Relaxed structures: I41/amd NbBO4(100) on P-3m1 HfSe2(0001)

2 cells of NbBO4(100) on 6 of HfSe2(0001), with [010] along [1-100]; the film is strained by +4.6% and +2.7% in the plane and −1.4% along its normal. The learned potential PET-MAD placed the film on the substrate, for up to three pairs of terminations. DFT then relaxed up to 6 Å on each side of the interface, with the rest of the substrate held and the rest of the film rigid, and the same atoms of each slab alone.

The interface (24 B, 24 Hf, 24 Nb, 96 O and 48 Se atoms), relaxed in r2SCAN+rVV10:
216
Lattice="0 6.5034 0 -11.2643 0 0 0 0 56" pbc="T T F"
Se -9.389 1.083 7.137
Se -5.635 1.083 7.137
Se -1.88 1.083 7.137
Se -7.512 4.334 7.137
Se -3.757 4.334 7.137
Se -0.003 4.334 7.137
Hf -9.391 3.245 8.691
Hf -5.636 3.245 8.691
Hf -1.881 3.245 8.691
Hf -7.514 6.497 8.691
Hf -3.759 6.497 8.691
Hf -0.004 6.497 8.691
Se -7.511 2.17 10.242
Se -3.756 2.17 10.242
Se -0.002 2.17 10.242
Se -9.389 5.422 10.242
Se -5.634 5.422 10.242
Se -1.879 5.422 10.242
Se -9.387 1.084 13.348
Se -5.632 1.084 13.348
Se -1.877 1.084 13.348
Se -7.51 4.336 13.348
Se -3.755 4.336 13.348
Se 0 4.336 13.348
Hf -7.51 0 14.903
Hf -3.755 0 14.903
Hf 0 0 14.903
Hf -9.387 3.252 14.903
Hf -5.632 3.252 14.903
Hf -1.877 3.252 14.903
Se -7.51 2.168 16.459
Se -3.755 2.168 16.459
Se 0 2.168 16.459
Se -9.387 5.419 16.459
Se -5.632 5.419 16.459
Se -1.877 5.419 16.459
Se -9.387 1.084 19.538
Se -5.632 1.084 19.538
Se -1.877 1.084 19.538
Se -7.51 4.336 19.538
Se -3.755 4.336 19.538
Se 0 4.336 19.538
Hf -7.51 0 21.093
Hf -3.755 0 21.093
Hf 0 0 21.093
Hf -9.387 3.252 21.093
Hf -5.632 3.252 21.093
Hf -1.877 3.252 21.093
Se -7.51 2.168 22.649
Se -3.755 2.168 22.649
Se 0 2.168 22.649
Se -9.387 5.419 22.649
Se -5.632 5.419 22.649
Se -1.877 5.419 22.649
Se -9.402 1.105 25.735
Se -5.641 1.077 25.729
Se -1.883 1.086 25.732
Se -7.517 4.349 25.732
Se -3.766 4.345 25.73
Se -0.011 4.33 25.733
Hf -7.529 0.015 27.287
Hf -3.757 0.002 27.294
Hf -5.638 3.247 27.277
Hf -1.898 3.249 27.291
Hf -9.391 3.27 27.296
Hf -0.01 6.497 27.285
Se -7.511 2.187 28.837
Se -3.77 2.162 28.828
Se -9.397 5.442 28.828
Se -1.884 5.411 28.84
Se -0.013 2.174 28.873
Se -5.645 5.423 28.869
O -8.321 0.568 31.447
O -2.686 0.581 31.445
O -9.135 3.804 31.448
O -3.503 3.848 31.444
O -4.837 1.689 32.334
O -1.355 2.718 32.346
O -6.987 4.935 32.347
O -10.47 5.963 32.336
B -9.452 0.568 32.383
B -3.819 0.581 32.38
O -10.469 1.681 32.363
O -6.983 2.714 32.352
B -8.003 3.82 32.383
B -2.371 3.833 32.38
O -1.351 4.939 32.351
O -4.837 5.972 32.361
Nb -6.698 0.576 32.504
Nb -1.065 0.574 32.503
Nb -10.757 3.815 32.504
Nb -5.124 3.837 32.502
O -8.5 0.57 33.619
O -2.868 0.582 33.617
O -8.955 3.827 33.619
O -3.323 3.824 33.617
O -6.232 0.578 34.448
O -0.6 0.572 34.448
O -11.223 3.826 34.448
O -5.59 3.827 34.448
B -10.806 0.573 35.56
Nb -8.043 0.575 35.555
B -5.174 0.575 35.559
Nb -2.41 0.575 35.554
O -9.854 1.712 35.555
O -4.222 1.713 35.556
O -7.6 2.689 35.556
O -1.968 2.689 35.555
Nb -9.412 3.827 35.556
B -6.648 3.828 35.559
Nb -3.78 3.826 35.555
B -1.016 3.828 35.559
O -7.602 4.965 35.554
O -1.971 4.964 35.553
O -9.852 5.94 35.554
O -4.22 5.942 35.553
O -6.185 0.568 36.654
O -0.553 0.568 36.654
O -5.638 3.833 36.655
O -0.006 3.833 36.655
O -8.451 0.577 37.517
O -2.819 0.577 37.517
O -9.003 3.824 37.518
O -3.371 3.824 37.518
B -9.464 0.576 38.616
Nb -6.601 0.574 38.619
B -3.832 0.576 38.616
Nb -0.969 0.574 38.619
O -10.421 1.715 38.618
O -4.789 1.715 38.618
O -7.033 2.686 38.62
O -1.401 2.686 38.62
Nb -10.854 3.829 38.618
B -7.99 3.825 38.618
Nb -5.221 3.829 38.618
B -2.358 3.825 38.618
O -7.034 4.965 38.62
O -1.402 4.965 38.62
O -10.421 5.94 38.619
O -4.788 5.94 38.619
O -8.454 0.581 39.718
O -2.822 0.581 39.718
O -9.001 3.82 39.717
O -3.369 3.82 39.717
O -6.187 0.573 40.581
O -0.555 0.573 40.581
O -5.635 3.829 40.581
O -0.003 3.829 40.581
B -10.806 0.574 41.681
Nb -8.037 0.578 41.681
B -5.174 0.574 41.681
Nb -2.405 0.578 41.681
O -9.851 1.713 41.684
O -4.218 1.713 41.684
O -7.604 2.688 41.682
O -1.972 2.688 41.682
Nb -9.417 3.825 41.682
B -6.648 3.828 41.679
Nb -3.784 3.825 41.682
B -1.016 3.828 41.679
O -7.605 4.967 41.681
O -1.973 4.967 41.681
O -9.849 5.938 41.683
O -4.217 5.938 41.683
O -6.185 0.568 42.78
O -0.553 0.568 42.78
O -5.638 3.833 42.782
O -0.006 3.833 42.782
O -8.451 0.577 43.644
O -2.819 0.577 43.644
O -9.003 3.824 43.645
O -3.371 3.824 43.645
B -9.461 0.575 44.742
Nb -6.591 0.575 44.741
B -3.829 0.575 44.742
Nb -0.958 0.575 44.741
O -10.417 1.709 44.74
O -4.784 1.709 44.74
O -7.038 2.691 44.742
O -1.406 2.691 44.742
Nb -10.863 3.828 44.741
B -7.993 3.825 44.743
Nb -5.231 3.828 44.741
B -2.361 3.825 44.743
O -7.04 4.961 44.743
O -1.407 4.961 44.743
O -10.414 5.943 44.741
O -4.782 5.943 44.741
O -8.408 0.577 45.85
O -2.776 0.577 45.85
O -9.045 3.825 45.851
O -3.413 3.825 45.851
O -6.142 0.573 46.682
O -0.51 0.573 46.682
O -5.68 3.825 46.684
O -0.048 3.825 46.684
Nb -7.923 0.575 47.793
Nb -2.291 0.575 47.793
Nb -9.532 3.824 47.793
Nb -3.9 3.824 47.793
B -10.818 0.573 47.932
B -5.186 0.573 47.932
B -6.636 3.825 47.932
B -1.004 3.825 47.932
O -9.807 1.688 47.956
O -4.175 1.688 47.956
O -7.648 2.711 47.956
O -2.016 2.711 47.956
O -7.649 4.94 47.955
O -2.017 4.94 47.955
O -9.805 5.964 47.956
O -4.173 5.964 47.956
O -6.319 0.574 48.87
O -0.687 0.574 48.87
O -11.137 3.827 48.87
O -5.505 3.827 48.87

The strained slab of I41/amd NbBO4(100) alone (24 B, 24 Nb and 96 O atoms), relaxed in r2SCAN+rVV10:
144
Lattice="0 6.5034 0 -11.2643 0 0 0 0 30.72" pbc="T T F"
O -8.312 0.575 6.652
O -2.68 0.575 6.651
O -9.142 3.827 6.651
O -3.51 3.827 6.652
O -10.47 1.684 7.548
O -4.838 1.684 7.548
O -6.984 2.717 7.549
O -1.352 2.717 7.549
O -6.984 4.936 7.55
O -1.352 4.936 7.55
O -10.471 5.969 7.549
O -4.838 5.969 7.549
B -9.451 0.575 7.582
B -3.818 0.575 7.582
B -8.005 3.826 7.583
B -2.372 3.827 7.583
Nb -6.703 0.575 7.717
Nb -1.07 0.575 7.717
Nb -10.752 3.826 7.718
Nb -5.12 3.827 7.718
O -8.503 0.576 8.825
O -2.871 0.576 8.826
O -8.953 3.826 8.826
O -3.32 3.826 8.826
O -6.234 0.575 9.66
O -0.602 0.575 9.66
O -11.221 3.826 9.66
O -5.59 3.827 9.66
B -10.808 0.574 10.773
Nb -8.044 0.576 10.767
B -5.176 0.574 10.773
Nb -2.412 0.576 10.767
O -9.855 1.713 10.767
O -4.223 1.713 10.767
O -7.6 2.69 10.767
O -1.968 2.69 10.767
Nb -9.411 3.827 10.768
B -6.648 3.829 10.773
Nb -3.779 3.827 10.768
B -1.016 3.829 10.773
O -7.603 4.964 10.765
O -1.971 4.964 10.765
O -9.853 5.942 10.765
O -4.221 5.942 10.765
O -6.186 0.569 11.866
O -0.553 0.569 11.866
O -5.639 3.833 11.867
O -0.007 3.833 11.867
O -8.452 0.578 12.729
O -2.82 0.578 12.729
O -9.004 3.825 12.73
O -3.372 3.825 12.73
B -9.465 0.577 13.828
Nb -6.601 0.574 13.831
B -3.833 0.577 13.828
Nb -0.969 0.574 13.831
O -10.422 1.716 13.829
O -4.79 1.716 13.829
O -7.034 2.687 13.832
O -1.402 2.687 13.832
Nb -10.854 3.83 13.829
B -7.991 3.826 13.829
Nb -5.222 3.83 13.829
B -2.358 3.826 13.829
O -7.035 4.965 13.832
O -1.403 4.965 13.832
O -10.421 5.941 13.831
O -4.789 5.941 13.831
O -8.455 0.582 14.93
O -2.823 0.582 14.93
O -9.002 3.821 14.929
O -3.369 3.821 14.929
O -6.188 0.573 15.793
O -0.555 0.573 15.793
O -5.636 3.829 15.792
O -0.004 3.829 15.792
B -10.807 0.574 16.893
Nb -8.038 0.578 16.893
B -5.175 0.574 16.893
Nb -2.406 0.578 16.893
O -9.851 1.714 16.895
O -4.219 1.714 16.895
O -7.605 2.689 16.894
O -1.973 2.689 16.894
Nb -9.417 3.826 16.894
B -6.649 3.828 16.891
Nb -3.785 3.826 16.894
B -1.017 3.828 16.891
O -7.606 4.967 16.893
O -1.974 4.967 16.893
O -9.85 5.939 16.895
O -4.218 5.939 16.895
O -6.186 0.569 17.992
O -0.553 0.569 17.992
O -5.639 3.833 17.993
O -0.007 3.833 17.993
O -8.452 0.578 18.855
O -2.82 0.578 18.855
O -9.004 3.825 18.856
O -3.372 3.825 18.856
B -9.462 0.576 19.953
Nb -6.591 0.576 19.953
B -3.83 0.576 19.953
Nb -0.959 0.576 19.953
O -10.417 1.71 19.952
O -4.785 1.71 19.952
O -7.038 2.692 19.953
O -1.406 2.692 19.953
Nb -10.864 3.829 19.953
B -7.994 3.825 19.955
Nb -5.231 3.829 19.953
B -2.361 3.825 19.955
O -7.04 4.961 19.955
O -1.408 4.961 19.955
O -10.415 5.943 19.952
O -4.783 5.943 19.952
O -8.409 0.577 21.062
O -2.777 0.577 21.062
O -9.045 3.825 21.062
O -3.413 3.825 21.062
O -6.143 0.573 21.894
O -0.511 0.573 21.894
O -5.681 3.825 21.896
O -0.048 3.825 21.896
Nb -7.924 0.575 23.004
Nb -2.292 0.575 23.004
Nb -9.532 3.825 23.005
Nb -3.9 3.825 23.005
B -10.819 0.573 23.144
B -5.187 0.573 23.144
B -6.637 3.826 23.143
B -1.005 3.826 23.143
O -9.808 1.689 23.168
O -4.176 1.689 23.168
O -7.649 2.712 23.167
O -2.017 2.712 23.167
O -7.649 4.94 23.167
O -2.017 4.94 23.167
O -9.806 5.965 23.167
O -4.174 5.965 23.167
O -6.319 0.575 24.081
O -0.687 0.575 24.081
O -11.138 3.828 24.082
O -5.505 3.828 24.082
